Relaxed structures from a DFT study of these cases:
- rutile TiO2 with 1 La for Ti and 1 F for O in 16 formula units; lowest arrangement found, stress-free
- anatase TiO2 with 1 La for Ti and 1 F for O in 16 formula units; lowest arrangement found, stress-free
- α-PbO2-type TiO2 with 1 La for Ti and 1 F for O in 16 formula units; lowest arrangement found, stress-free

They can include metastable forms, forms that only their symmetry keeps from distorting, and reference structures, such as a clean host or a free molecule. Many lattices were held, and may come from another functional. Learned potentials proposed many of the starting structures, and made any amorphous part.

A crystal, started in the rutile structure (LaTi15O31F), loosely relaxed in PBEsol with the lattice free:
{"group": "Cm", "cell": {"a": 12.932, "b": 12.033, "c": 9.29, "beta": 134.0}, "sites": [["F", "2a", 0.0183, 0, 0.2881], ["La", "2a", 0.394, 0, 0.9908], ["O", "2a", 0.0167, 0.5, 0.8224], ["O", "2a", 0.0398, 0.5, 0.3376], ["O", "2a", 0.0404, 0, 0.813], ["O", "2a", 0.1964, 0, 0.6517], ["O", "2a", 0.209, 0.5, 0.1949], ["O", "2a", 0.2265, 0.5, 0.7027], ["O", "2a", 0.2293, 0, 0.1961], ["O", "4b", 0.0281, 0.2508, 0.3143], ["O", "4b", 0.032, 0.2483, 0.8069], ["O", "4b", 0.2197, 0.2488, 0.695], ["O", "4b", 0.2305, 0.2481, 0.2023], ["O", "4b", 0.2717, 0.1246, 0.4933], ["O", "4b", 0.2774, 0.3819, 0.0023], ["O", "4b", 0.2775, 0.3739, 0.5039], ["O", "4b", 0.278, 0.1452, 0.0042], ["O", "4b", 0.4655, 0.3771, 0.491], ["O", "4b", 0.4751, 0.1229, 0.5109], ["O", "4b", 0.4767, 0.3813, 0.0032], ["O", "4b", 0.4888, 0.1626, 0.0109], ["Ti", "2a", 0.3552, 0, 0.4708], ["Ti", "2a", 0.3572, 0.5, 0.4706], ["Ti", "2a", 0.3732, 0.5, 0.9829], ["Ti", "4b", 0.1198, 0.3704, 0.9833], ["Ti", "4b", 0.1238, 0.1251, 0.9839], ["Ti", "4b", 0.1255, 0.3773, 0.5096], ["Ti", "4b", 0.1287, 0.1359, 0.5149], ["Ti", "4b", 0.3611, 0.2506, 0.4756], ["Ti", "4b", 0.3879, 0.2595, 0.0287]]}

A crystal, started in the rutile structure (1 F, 1 La, 31 O and 15 Ti atoms), loosely relaxed in PBEsol with the lattice free:
48
Lattice="4.7077 4.706 5.9986 4.7318 4.735 -6.0395 -4.5585 4.5859 -6.0209" pbc="T T T"
O 1.174 8.344 -10.071
Ti 2.441 6.897 -7.484
O 1.091 8.391 -7.468
O 3.443 7.897 -6.051
O 1.642 6.059 -6.029
Ti 0.314 9.316 -6.036
Ti 4.655 9.29 -6.049
O 0.898 3.748 -4.571
O 1.083 8.39 -4.607
O 5.737 8.575 -4.577
O 3.868 10.262 -4.559
O -0.804 5.617 -4.528
Ti 2.44 6.874 -4.479
O 3.859 5.652 -4.283
O 3.424 7.934 -3.074
Ti 4.682 9.273 -3.051
O -1.288 3.207 -3.011
O 3.232 3.299 -3.046
Ti -0.061 4.569 -3.024
O 1.564 6.058 -3.045
F 6.144 6.202 -2.999
O 6.289 10.767 -3.006
Ti 4.56 4.595 -2.905
O 1.167 8.324 -1.973
Ti 2.309 2.399 -1.591
O 3.907 10.295 -1.566
O 0.978 3.842 -1.519
O -0.866 5.546 -1.531
Ti 2.396 6.893 -1.531
Ti 7.096 7.174 -1.512
O 5.621 8.451 -1.522
O 3.84 5.656 -1.449
O 3.358 3.381 -0.077
O 1.598 1.708 -0.015
O 6.145 6.153 -0.042
O 1.435 6.316 -0.009
O 7.831 7.918 -0.04
O 3.198 8.082 -0.041
La 0.451 9.119 0.01
Ti 4.607 9.288 -0.043
Ti 2.55 2.612 1.328
O 3.825 5.628 1.41
Ti 6.945 7.034 1.44
Ti 2.376 6.879 1.603
Ti 4.67 4.702 2.907
O 3.233 3.303 3.012
O 6.142 6.211 2.972
O 3.839 5.643 4.28

A crystal, started in the rutile structure (1 F, 1 La, 31 O and 15 Ti atoms), loosely relaxed in PBEsol with the lattice free:
48
Lattice="4.6303 4.6274 6.004 4.6302 4.6393 -6.0131 -4.637 4.646 -6.0131" pbc="T T T"
O 0.729 8.269 -10.557
Ti -2.327 6.93 -7.485
O 0.962 8.441 -7.482
Ti 2.32 6.929 -7.417
O 1.369 6.043 -6.063
Ti -0.081 4.64 -5.965
O 3.238 7.776 -6.012
Ti -0.091 9.191 -5.923
O -0.959 5.597 -4.56
O 5.587 8.321 -4.55
La 2.617 11.892 -4.559
O 0.683 3.815 -4.523
O 3.612 5.382 -4.532
Ti -2.309 6.927 -4.535
O 0.944 8.424 -4.546
O 3.796 9.95 -4.525
Ti 2.282 6.916 -4.418
O -1.517 3.26 -3.063
O 6.038 6.059 -3.104
O 3.238 7.764 -3.062
O 1.359 6.044 -3.029
Ti 4.625 9.209 -2.951
O 6.018 10.647 -3.034
Ti -0.082 4.652 -2.925
Ti 4.677 4.712 -2.814
O 3.325 3.339 -2.563
Ti 7.041 7.05 -1.721
O 0.836 3.708 -1.56
O 0.971 8.408 -1.585
O 3.686 10.124 -1.563
O -0.976 5.537 -1.532
O 3.777 5.614 -1.468
O 5.501 8.315 -1.517
Ti 2.259 6.976 -1.414
O 7.995 8.027 -0.508
F 6.024 6.041 -0.209
O 1.388 6.011 -0.054
O 1.389 1.407 0.019
O 3.232 3.242 0.036
O 3.125 7.88 -0.004
Ti 0.052 0.053 0.058
Ti 0.052 4.514 0.068
O 3.77 5.589 1.47
Ti 2.268 6.929 1.592
O 3.238 3.244 2.886
Ti 4.731 4.754 3.054
O 6.049 6.056 3.136
O 3.753 5.621 4.418

A crystal, started in the rutile structure (1 F, 1 La, 31 O and 15 Ti atoms), loosely relaxed in PBEsol with the lattice free:
48
Lattice="4.5785 4.5618 6.0185 4.5748 4.5609 -6.015 -4.7423 4.7249 -6.0176" pbc="T T T"
O 0.706 8.344 -10.56
Ti -0.119 9.185 -9.106
La 1.94 11.314 -7.55
Ti 2.37 6.821 -7.513
Ti -2.482 6.903 -7.523
O 0.845 8.638 -7.532
O 1.281 6.117 -6.025
O 3.129 7.822 -6.011
Ti -0.122 9.182 -5.983
Ti 4.473 9.288 -5.934
O 0.834 3.812 -4.517
O 3.572 5.485 -4.535
F -1.007 5.613 -4.543
Ti 2.317 6.817 -4.505
O 0.715 8.353 -4.497
O 5.393 8.384 -4.493
O 3.585 10.169 -4.521
O 5.83 5.905 -3.482
O -1.415 3.25 -2.995
O 1.388 6.013 -2.974
O 3.086 7.872 -3.011
Ti -0.151 9.15 -3.033
Ti 4.383 9.368 -2.983
O 5.857 10.692 -2.974
O 3.179 3.202 -2.937
Ti 0.122 4.493 -2.84
O 0.912 3.674 -1.456
O -0.77 5.447 -1.505
O 3.772 5.621 -1.497
Ti 2.376 6.826 -1.498
O 0.636 8.33 -1.513
O 5.291 8.489 -1.497
O 3.531 10.177 -1.49
O 1.354 1.379 -0.077
O 3.192 3.193 -0.076
O 1.378 6.04 -0.011
O 3.101 7.869 0.028
Ti -0.144 9.161 -0.02
Ti 4.527 9.229 -0.041
O 7.745 7.774 0.226
O 5.823 5.912 0.438
Ti 2.108 2.498 1.381
O 3.578 5.488 1.531
Ti 2.336 6.832 1.513
Ti 6.77 6.974 1.591
O 3.175 3.199 2.743
O 5.934 5.943 3.078
O 3.58 5.437 4.516

A crystal, started in the rutile structure (1 F, 1 La, 31 O and 15 Ti atoms), loosely relaxed in PBEsol with the lattice free:
48
Lattice="4.576 4.5814 6.02 4.5726 4.5851 -6.0202 -4.7025 4.7117 -6.023" pbc="T T T"
O 0.834 8.433 -10.517
La 2.056 6.63 -7.522
O 0.729 8.544 -7.523
Ti -0.174 4.699 -5.962
O -3.211 6.094 -6.034
Ti 4.386 9.23 -6.036
O 3.121 12.476 -6.001
Ti 4.6 4.675 -5.882
O 3.163 7.822 -5.794
O 1.245 5.942 -5.549
O 0.864 3.673 -4.49
O -1.016 5.52 -4.483
O 3.733 5.512 -4.519
O 5.437 8.255 -4.525
O 0.837 8.43 -4.528
O 3.556 10.103 -4.543
Ti 2.171 7.034 -4.401
O 5.821 10.526 -3.474
O -1.412 3.238 -3.229
Ti 4.398 9.285 -3.084
O 3.194 3.229 -3.005
Ti -0.191 4.648 -3.011
Ti 4.653 4.669 -2.977
O 5.963 6.06 -2.964
O -1.454 7.892 -3.023
O 1.364 10.677 -2.989
O 1.32 6.027 -2.93
O 3.154 7.832 -2.922
Ti 2.225 2.441 -1.5
O 0.826 3.666 -1.498
O -1.005 5.46 -1.503
O 3.661 5.511 -1.499
Ti 2.278 6.761 -1.503
Ti 6.827 7.089 -1.499
F 0.918 8.29 -1.501
O 5.604 8.488 -1.495
O 3.827 10.232 -1.504
O 1.319 6.027 -0.073
O 3.156 7.833 -0.08
O 3.195 3.228 0.008
Ti 4.654 4.667 -0.021
O 5.964 6.058 -0.033
Ti 2.171 7.035 1.397
Ti 2.231 2.439 1.491
O 3.736 5.51 1.521
Ti 6.806 7.022 1.53
Ti 4.603 4.671 2.882
O 3.946 5.311 4.521

A crystal, started in the rutile structure (LaTi15O31F), relaxed in PBEsol with the lattice free:
{"group": "Cm", "cell": {"a": 12.93, "b": 12.036, "c": 9.27, "beta": 134.1}, "sites": [["F", "2a", 0.1591, 0.5, 0.3356], ["La", "2a", 0.0209, 0.5, 0.9919], ["O", "2a", 0.1389, 0.5, 0.8196], ["O", "2a", 0.1443, 0, 0.2938], ["O", "2a", 0.1609, 0, 0.8097], ["O", "2a", 0.3204, 0, 0.6592], ["O", "2a", 0.3294, 0.5, 0.1923], ["O", "2a", 0.3476, 0.5, 0.6996], ["O", "2a", 0.352, 0, 0.1948], ["O", "4b", 0.0856, 0.1226, 0.4879], ["O", "4b", 0.0984, 0.3771, 0.5106], ["O", "4b", 0.0989, 0.1192, 0.0005], ["O", "4b", 0.1118, 0.3367, 0.0094], ["O", "4b", 0.1506, 0.252, 0.3143], ["O", "4b", 0.1545, 0.2478, 0.8044], ["O", "4b", 0.3431, 0.2461, 0.696], ["O", "4b", 0.3532, 0.2477, 0.2005], ["O", "4b", 0.3944, 0.1246, 0.4924], ["O", "4b", 0.3981, 0.3742, 0.5025], ["O", "4b", 0.3991, 0.381, 0.9996], ["O", "4b", 0.4017, 0.1432, 0.0041], ["Ti", "2a", 0.002, 0, 0.9912], ["Ti", "2a", 0.478, 0.5, 0.4705], ["Ti", "2a", 0.4824, 0, 0.4717], ["Ti", "4b", 0.0095, 0.2424, 0.0269], ["Ti", "4b", 0.237, 0.1208, 0.4835], ["Ti", "4b", 0.2431, 0.3701, 0.9816], ["Ti", "4b", 0.2464, 0.1247, 0.9825], ["Ti", "4b", 0.2638, 0.3645, 0.5366], ["Ti", "4b", 0.4851, 0.2499, 0.4753]]}

A crystal, started in the rutile structure (LaTi15O31F), relaxed in r2SCAN+rVV10 with the lattice free:
{"group": "Cm", "cell": {"a": 12.925, "b": 12.082, "c": 9.251, "beta": 134.23}, "sites": [["F", "2a", 0.1584, 0.5, 0.3373], ["La", "2a", 0.0227, 0.5, 0.9936], ["O", "2a", 0.139, 0.5, 0.8172], ["O", "2a", 0.1441, 0, 0.2936], ["O", "2a", 0.1598, 0, 0.8082], ["O", "2a", 0.3201, 0, 0.6592], ["O", "2a", 0.3289, 0.5, 0.1918], ["O", "2a", 0.348, 0.5, 0.7002], ["O", "2a", 0.3523, 0, 0.1953], ["O", "4b", 0.0854, 0.1227, 0.4876], ["O", "4b", 0.0985, 0.377, 0.5107], ["O", "4b", 0.0989, 0.1194, 0.0006], ["O", "4b", 0.1116, 0.3366, 0.0078], ["O", "4b", 0.1505, 0.2519, 0.3137], ["O", "4b", 0.154, 0.2476, 0.8026], ["O", "4b", 0.3434, 0.2466, 0.6971], ["O", "4b", 0.3533, 0.2477, 0.2004], ["O", "4b", 0.3945, 0.1247, 0.4929], ["O", "4b", 0.3973, 0.3745, 0.5018], ["O", "4b", 0.3995, 0.3807, 0.9997], ["O", "4b", 0.4016, 0.1428, 0.0043], ["Ti", "2a", 0.003, 0, 0.9922], ["Ti", "2a", 0.4793, 0.5, 0.4729], ["Ti", "2a", 0.4839, 0, 0.4749], ["Ti", "4b", 0.0084, 0.2427, 0.0238], ["Ti", "4b", 0.2362, 0.121, 0.4835], ["Ti", "4b", 0.244, 0.3699, 0.9819], ["Ti", "4b", 0.2472, 0.1246, 0.9834], ["Ti", "4b", 0.2632, 0.3646, 0.5362], ["Ti", "4b", 0.4852, 0.2497, 0.4773]]}

A crystal, started in the rutile structure (LaTi15O31F), relaxed in LDA with the lattice free:
{"group": "Cm", "cell": {"a": 12.838, "b": 11.953, "c": 9.165, "beta": 134.4}, "sites": [["F", "2a", 0.1564, 0.5, 0.3365], ["La", "2a", 0.0262, 0.5, 0.9952], ["O", "2a", 0.1368, 0.5, 0.8143], ["O", "2a", 0.1442, 0, 0.2934], ["O", "2a", 0.157, 0, 0.8044], ["O", "2a", 0.3203, 0, 0.6612], ["O", "2a", 0.3271, 0.5, 0.1896], ["O", "2a", 0.3476, 0.5, 0.699], ["O", "2a", 0.3515, 0, 0.1946], ["O", "4b", 0.0849, 0.1223, 0.487], ["O", "4b", 0.0987, 0.3774, 0.5119], ["O", "4b", 0.0997, 0.1198, 0.0003], ["O", "4b", 0.1122, 0.3354, 0.0072], ["O", "4b", 0.1498, 0.2529, 0.3138], ["O", "4b", 0.1534, 0.2474, 0.8006], ["O", "4b", 0.3434, 0.2456, 0.6983], ["O", "4b", 0.3537, 0.2475, 0.1995], ["O", "4b", 0.3939, 0.1252, 0.4929], ["O", "4b", 0.3966, 0.3742, 0.5015], ["O", "4b", 0.3995, 0.3812, 0.999], ["O", "4b", 0.4021, 0.1414, 0.0035], ["Ti", "2a", 0.0038, 0, 0.992], ["Ti", "2a", 0.4811, 0.5, 0.4775], ["Ti", "2a", 0.4851, 0, 0.479], ["Ti", "4b", 0.0068, 0.2424, 0.0209], ["Ti", "4b", 0.2362, 0.1212, 0.484], ["Ti", "4b", 0.2452, 0.3702, 0.9837], ["Ti", "4b", 0.2487, 0.1243, 0.9852], ["Ti", "4b", 0.262, 0.3645, 0.535], ["Ti", "4b", 0.4869, 0.2498, 0.4807]]}

A crystal, started in the columbite structure (1 F, 1 La, 31 O and 15 Ti atoms), loosely relaxed in PBEsol with the lattice free:
48
Lattice="4.5947 5.5239 0.0394 4.6512 -5.5705 0.0409 -0.0867 0.0012 -9.8555" pbc="T T T"
O 3.507 -0.678 -9.469
O 3.308 -3.432 -9.442
O 3.337 2.127 -9.38
O 8.132 -0.682 -9.334
Ti 4.544 -4.538 -8.596
Ti 4.525 0.933 -8.571
Ti 2.308 -1.764 -8.533
Ti 6.838 -1.797 -8.536
O 0.98 -0.665 -7.889
O 5.835 -3.447 -7.765
O 5.773 2.117 -7.796
O 5.61 -0.684 -7.691
O 3.307 -2.089 -6.988
O 3.531 0.628 -6.989
O 3.246 3.428 -6.988
O 8.113 0.659 -6.947
Ti 6.763 1.725 -6.192
Ti 2.302 1.786 -6.203
Ti 4.547 4.539 -6.203
Ti 4.607 -1.065 -6.04
O 1.145 0.533 -5.609
O 5.575 0.565 -5.297
O 5.666 3.419 -5.304
O 5.762 -2.268 -5.153
O 3.028 -3.275 -4.717
O 8.111 -0.771 -4.565
O 3.525 -0.678 -4.475
O 3.306 2.038 -4.492
La 4.652 -4.348 -3.705
Ti 2.191 -1.816 -3.741
Ti 4.544 0.934 -3.659
Ti 7 -1.822 -3.561
O 5.691 -0.684 -2.815
O 5.857 2.034 -2.783
O 1.093 -0.737 -2.743
O 6.182 -3.271 -2.568
O 3.447 -2.255 -2.139
O 3.597 0.595 -2.01
O 3.489 3.486 -2
F 8.004 0.499 -1.763
Ti 4.651 -1.091 -1.239
Ti 2.411 1.761 -1.116
Ti 6.757 1.884 -1.087
Ti 4.661 4.514 -1.068
O 1.034 0.683 -0.421
O 5.921 -2.099 -0.295
O 5.667 0.626 -0.348
O 5.905 3.381 -0.318

A crystal, started in the columbite structure (1 F, 1 La, 31 O and 15 Ti atoms), loosely relaxed in PBEsol with the lattice free:
48
Lattice="4.6199 5.5471 0.0378 4.5892 -5.5218 0.0499 -0.0947 0.0108 -9.8977" pbc="T T T"
O 3.214 -3.41 -9.453
O 3.478 -0.612 -9.48
O 3.215 2.096 -9.513
O 8.024 -0.674 -9.431
Ti 6.622 -1.72 -8.827
Ti 4.54 -4.519 -8.651
Ti 2.258 -1.775 -8.662
Ti 4.467 1.065 -8.579
O 1.087 -0.521 -8.07
O 5.663 -3.384 -7.773
O 5.545 -0.601 -7.807
O 5.695 2.251 -7.642
F 3.068 3.226 -7.314
O 3.26 -2.03 -6.977
O 3.477 0.695 -6.977
O 8.057 0.763 -7.041
Ti 4.546 -0.946 -6.142
Ti 2.125 1.769 -6.128
Ti 6.922 1.836 -6.092
La 4.561 4.36 -6.119
O 5.879 -2.051 -5.352
O 5.639 0.659 -5.318
O 1.083 0.693 -5.208
O 6.094 3.242 -5.038
O 3.401 2.228 -4.652
O 3.468 -3.441 -4.491
O 3.569 -0.617 -4.509
O 7.999 -0.519 -4.175
Ti 4.662 1.056 -3.723
Ti 2.385 -1.768 -3.593
Ti 6.855 -1.783 -3.59
Ti 4.521 -4.546 -3.526
O 5.868 -3.418 -2.805
O 1.045 -0.699 -2.83
O 5.597 -0.624 -2.829
O 5.874 2.067 -2.76
O 3.552 0.658 -2.096
O 3.375 -2.128 -1.981
O 3.35 3.414 -2.039
O 8.162 0.683 -1.882
Ti 2.285 1.759 -1.261
Ti 4.519 -0.87 -1.244
Ti 4.606 4.523 -1.189
Ti 6.877 1.796 -1.096
O 1.027 0.665 -0.47
O 5.784 -2.113 -0.437
O 5.64 0.668 -0.296
O 5.863 3.424 -0.344

A crystal, started in the columbite structure (1 F, 1 La, 31 O and 15 Ti atoms), loosely relaxed in PBEsol with the lattice free:
48
Lattice="4.6026 5.5279 -0.0351 4.6308 -5.5513 -0.022 0.0617 0.0118 -9.8854" pbc="T T T"
O 3.655 -0.713 -9.571
O 3.399 -3.42 -9.52
O 8.288 -0.675 -9.535
O 3.444 2.066 -9.538
Ti 6.976 -1.809 -8.761
Ti 4.828 1.012 -8.832
Ti 4.608 -4.557 -8.682
Ti 2.395 -1.714 -8.623
O 5.802 -3.315 -8.12
O 5.858 -0.664 -7.891
O 5.955 2.14 -7.874
O 1.187 -0.552 -7.694
O 3.846 0.456 -7.318
O 8.238 0.696 -7.05
O 3.423 3.501 -7.137
O 3.434 -2.119 -7.023
Ti 4.628 -0.853 -6.336
La 2.316 1.565 -6.194
Ti 6.957 1.79 -6.207
Ti 4.562 4.541 -6.156
O 5.676 0.683 -5.405
O 5.881 3.4 -5.394
F 5.819 -2.043 -5.277
O 0.776 0.454 -5.102
O 3.503 -0.555 -4.718
O 8.033 -0.733 -4.568
O 3.363 -3.398 -4.547
O 3.503 2.211 -4.298
Ti 2.281 -1.746 -3.754
Ti 4.663 0.961 -3.7
Ti 4.539 -4.549 -3.627
Ti 7.032 -1.822 -3.527
O 5.9 -3.47 -2.906
O 5.639 -0.695 -2.92
O 5.914 2.109 -2.91
O 1.049 -0.71 -2.819
O 3.367 -2.134 -2.144
O 3.57 0.627 -2.094
O 8.144 0.601 -2.066
O 3.378 3.426 -1.979
Ti 4.632 -1.03 -1.297
Ti 6.963 1.82 -1.31
Ti 2.323 1.719 -1.232
Ti 4.682 4.558 -1.186
O 5.911 -2.131 -0.535
O 5.714 0.613 -0.519
O 1.056 0.629 -0.41
O 5.885 3.407 -0.382

A crystal, started in the columbite structure (1 F, 1 La, 31 O and 15 Ti atoms), loosely relaxed in PBEsol with the lattice free:
48
Lattice="4.612 5.5318 0.0554 4.6253 -5.5429 0.0421 -0.1052 -0.0119 -9.8909" pbc="T T T"
O 3.22 -3.443 -9.462
O 3.506 -0.652 -9.456
F 3.249 2.015 -9.534
O 8.043 -0.734 -9.436
Ti 4.533 -4.565 -8.678
Ti 2.265 -1.785 -8.681
Ti 6.668 -1.752 -8.666
Ti 4.64 0.932 -8.465
O 1.093 -0.538 -8.099
O 5.639 -3.426 -7.81
O 5.559 -0.579 -7.739
O 5.72 2.196 -7.627
O 3.024 3.184 -7.315
O 3.27 -2.055 -6.959
O 3.479 0.632 -6.953
O 8.05 0.718 -7.035
Ti 2.169 1.796 -6.21
La 4.545 4.293 -6.16
Ti 4.494 -0.981 -6.042
Ti 6.971 1.787 -6.014
O 5.862 -2.063 -5.306
O 5.633 0.649 -5.273
O 1.052 0.722 -5.249
O 6.098 3.226 -5.018
O 3.393 2.22 -4.64
O 3.484 -3.442 -4.494
O 3.558 -0.617 -4.457
O 8.021 -0.544 -4.207
Ti 4.619 1.069 -3.692
Ti 4.556 -4.62 -3.628
Ti 2.338 -1.796 -3.556
Ti 6.846 -1.786 -3.618
O 5.882 -3.445 -2.839
O 1.037 -0.691 -2.84
O 5.626 -0.642 -2.799
O 5.884 2.068 -2.738
O 3.56 0.659 -2.071
O 3.394 -2.137 -1.966
O 3.33 3.399 -2.033
O 8.183 0.657 -1.9
Ti 2.221 1.769 -1.362
Ti 4.6 -0.94 -1.196
Ti 4.584 4.506 -1.165
Ti 6.931 1.767 -1.114
O 1.023 0.678 -0.491
O 5.849 -2.151 -0.402
O 5.661 0.659 -0.26
O 5.854 3.415 -0.331

A crystal, started in the columbite structure (1 F, 1 La, 31 O and 15 Ti atoms), loosely relaxed in PBEsol with the lattice free:
48
Lattice="4.6085 5.53 0.0324 4.6307 -5.5483 0.0442 -0.0825 0.0105 -9.8863" pbc="T T T"
O 8.132 -0.668 -9.465
O 3.306 2.162 -9.483
O 3.343 -3.386 -9.376
O 3.557 -0.641 -9.331
Ti 7.011 -1.892 -8.684
Ti 4.573 -4.587 -8.59
Ti 2.252 -1.749 -8.6
Ti 4.517 1.055 -8.643
O 5.784 -3.395 -7.828
F 5.63 -0.69 -7.849
O 5.796 2.109 -7.774
O 0.982 -0.651 -7.75
O 3.266 3.486 -7.061
O 3.254 -2.1 -6.976
O 8.14 0.639 -6.968
O 3.495 0.693 -7.024
Ti 2.146 1.776 -6.26
Ti 6.892 1.761 -6.181
Ti 4.475 -0.983 -6.093
Ti 4.572 4.486 -6.09
O 5.715 0.516 -5.588
O 0.955 0.606 -5.363
O 5.675 -2.11 -5.329
O 5.732 3.307 -5.161
O 3.033 2.31 -4.775
O 3.463 -0.736 -4.586
O 3.288 -3.493 -4.493
O 8.133 -0.658 -4.466
Ti 4.552 -4.589 -3.697
Ti 6.823 -1.803 -3.714
La 4.587 1.225 -3.654
Ti 2.341 -1.832 -3.561
O 5.869 -3.495 -2.852
O 1.058 -0.655 -2.866
O 5.714 -0.735 -2.716
O 6.13 2.302 -2.532
O 3.421 3.316 -2.177
O 3.514 -2.102 -1.991
O 8.22 0.595 -1.98
O 3.425 0.539 -1.751
Ti 2.206 1.777 -1.268
Ti 4.652 4.477 -1.254
Ti 4.656 -0.974 -1.115
Ti 7.074 1.75 -1.057
O 1.024 0.649 -0.376
O 5.934 -2.12 -0.336
O 5.71 0.679 -0.296
O 5.905 3.482 -0.28

A crystal, started in the columbite structure (1 F, 1 La, 31 O and 15 Ti atoms), relaxed in PBEsol with the lattice free:
48
Lattice="4.6037 5.5262 0.0503 4.6292 -5.5473 0.0426 -0.1002 -0.0068 -9.9036" pbc="T T T"
O 3.365 -3.298 -9.585
O 8.113 -0.649 -9.388
F 3.512 2.101 -9.338
O 3.337 -0.513 -9.198
Ti 4.585 -4.491 -8.656
Ti 2.208 -1.787 -8.622
Ti 6.945 -1.793 -8.456
Ti 4.675 0.84 -8.448
O 5.61 -0.701 -7.756
O 0.95 -0.635 -7.817
O 5.857 -3.487 -7.719
O 5.844 2.094 -7.749
O 3.302 -2.115 -6.988
O 8.119 0.654 -7.001
O 3.526 0.649 -6.891
O 3.333 3.393 -6.936
Ti 4.591 4.58 -6.168
Ti 4.503 -1.045 -6.052
Ti 6.871 1.75 -6.137
Ti 2.251 1.759 -6.123
O 5.589 0.648 -5.379
O 5.821 -2.144 -5.303
O 0.98 0.647 -5.308
O 5.764 3.391 -5.345
O 3.285 -3.478 -4.568
O 3.475 -0.706 -4.521
O 8.155 -0.641 -4.491
O 3.264 2.096 -4.52
Ti 4.464 -4.587 -3.692
Ti 2.111 -1.792 -3.736
Ti 6.919 -1.796 -3.701
Ti 4.562 0.966 -3.719
O 5.743 -0.565 -3.104
O 0.957 -0.622 -2.875
O 5.698 2.091 -2.839
O 5.744 -3.35 -2.731
O 3.07 -2.272 -2.264
O 3.495 0.71 -2.13
O 8.112 0.642 -1.988
O 3.289 3.461 -2.042
Ti 2.23 1.782 -1.358
Ti 6.849 1.818 -1.214
Ti 4.571 4.556 -1.161
La 4.658 -1.216 -1.147
O 1.023 0.646 -0.423
O 5.86 3.476 -0.335
O 5.724 0.745 -0.21
O 6.255 -2.402 -0.089

A crystal, started in the columbite structure (1 F, 1 La, 31 O and 15 Ti atoms), loosely relaxed in r2SCAN+rVV10 with the lattice free:
48
Lattice="4.6031 5.5297 0.0489 4.6269 -5.5494 0.0421 -0.098 -0.006 -9.9171" pbc="T T T"
O 3.368 -3.297 -9.597
O 8.112 -0.644 -9.404
F 3.518 2.107 -9.367
O 3.328 -0.503 -9.214
Ti 4.584 -4.491 -8.669
Ti 2.207 -1.78 -8.632
Ti 6.946 -1.79 -8.472
Ti 4.673 0.845 -8.462
O 5.609 -0.697 -7.769
O 0.954 -0.633 -7.821
O 5.837 2.099 -7.76
O 5.856 -3.486 -7.727
O 3.305 -2.122 -7
O 8.113 0.65 -7.013
O 3.338 3.391 -6.951
O 3.523 0.647 -6.903
Ti 4.588 4.581 -6.175
Ti 4.503 -1.046 -6.064
Ti 2.25 1.758 -6.132
Ti 6.871 1.751 -6.147
O 5.593 0.646 -5.388
O 5.761 3.391 -5.351
O 5.818 -2.147 -5.309
O 0.986 0.644 -5.312
O 3.288 -3.476 -4.579
O 3.476 -0.703 -4.529
O 8.153 -0.636 -4.501
O 3.268 2.103 -4.529
Ti 4.468 -4.58 -3.692
Ti 2.111 -1.791 -3.744
Ti 6.919 -1.791 -3.708
Ti 4.562 0.968 -3.73
O 5.752 -0.558 -3.108
O 0.961 -0.616 -2.878
O 5.687 2.098 -2.844
O 5.743 -3.346 -2.731
O 3.068 -2.282 -2.277
O 3.489 0.71 -2.136
O 8.107 0.642 -1.994
O 3.291 3.462 -2.042
Ti 2.239 1.78 -1.352
La 4.655 -1.225 -1.152
Ti 6.839 1.817 -1.218
Ti 4.571 4.562 -1.166
O 1.029 0.644 -0.419
O 5.858 3.475 -0.339
O 5.728 0.743 -0.209
O 6.25 -2.406 -0.08

A crystal, started in the columbite structure (1 F, 1 La, 31 O and 15 Ti atoms), loosely relaxed in LDA with the lattice free:
48
Lattice="4.5672 5.4664 0.0523 4.5926 -5.4874 0.0423 -0.102 -0.0089 -9.8318" pbc="T T T"
O 3.335 -3.259 -9.519
O 8.049 -0.638 -9.316
F 3.485 2.089 -9.282
O 3.306 -0.495 -9.131
Ti 4.543 -4.447 -8.595
Ti 2.182 -1.778 -8.563
Ti 6.89 -1.779 -8.387
Ti 4.622 0.824 -8.389
O 0.938 -0.624 -7.767
O 5.814 -3.447 -7.66
O 5.563 -0.695 -7.693
O 5.793 2.076 -7.695
O 3.274 -2.096 -6.944
O 8.054 0.641 -6.947
O 3.309 3.347 -6.878
O 3.497 0.634 -6.836
Ti 2.232 1.745 -6.077
Ti 6.81 1.74 -6.093
Ti 4.548 4.544 -6.119
Ti 4.469 -1.032 -6.011
O 5.776 -2.127 -5.261
O 0.968 0.637 -5.267
O 5.541 0.634 -5.343
O 5.719 3.349 -5.311
O 3.253 -3.434 -4.537
O 3.446 -0.692 -4.486
O 8.089 -0.634 -4.453
O 3.237 2.074 -4.482
Ti 4.434 -4.533 -3.656
Ti 2.094 -1.779 -3.717
Ti 6.867 -1.789 -3.669
Ti 4.527 0.943 -3.693
O 5.696 -0.557 -3.08
O 0.947 -0.61 -2.857
O 5.649 2.074 -2.812
O 5.701 -3.313 -2.706
O 3.052 -2.254 -2.257
O 3.472 0.693 -2.113
O 8.049 0.627 -1.966
O 3.26 3.417 -2.02
Ti 2.225 1.76 -1.336
Ti 6.783 1.802 -1.208
Ti 4.533 4.515 -1.155
La 4.621 -1.212 -1.134
O 1.016 0.635 -0.421
O 5.819 3.435 -0.335
O 5.679 0.731 -0.203
O 6.206 -2.381 -0.079
